Relaxed point defects in Cs2BaSiO4 (P213)

Each is one defect in a periodic cell, named by the atoms that it adds and removes. Nearby atoms may have rearranged, and its site needn't be the most stable one. Unless it was free, the lattice is the bulk crystal's, which may come from another functional.

One interstitial O atom (Ba4Cs8O17Si4), relaxed in r2SCAN with the lattice free:
33
Lattice="8.4155 -0.1062 -0.0603 -0.1049 8.414 -0.0724 -0.07 -0.0595 9.3811" pbc="T T T"
Ba 3.971 4.298 0.081
Ba 0.085 8.172 0.078
Cs 4.575 0.264 0.277
O 1.957 2.68 0.724
O 6.882 6.047 0.658
Si 2.249 2.062 2.226
Cs 1.593 5.8 2.158
O 4.67 5.941 2.197
Si 6.268 6.351 2.159
O 1.835 0.465 2.261
O 6.379 7.984 2.408
O 3.881 2.167 2.486
Cs 6.808 2.499 2.51
O 7.1 5.552 3.337
O 1.446 2.895 3.4
Ba 4.018 8.226 3.78
Cs -0.018 0.052 4.742
Cs 4.253 4.089 4.678
O 2.242 6.455 4.768
Ba 0.25 4.463 5.078
O 7.043 2.732 5.93
O 5.145 0.836 5.986
O 2.768 6.979 6.062
Si 6.105 1.798 6.901
Cs 2.453 1.655 7.026
Cs 5.859 6.562 6.955
O 2.239 4.551 7.113
O 0.34 6.456 7.116
Si 1.916 6.128 7.3
O 7.065 0.87 7.88
O 5.174 2.762 7.873
Cs 8.075 3.766 8.684
O 2.486 6.692 8.702
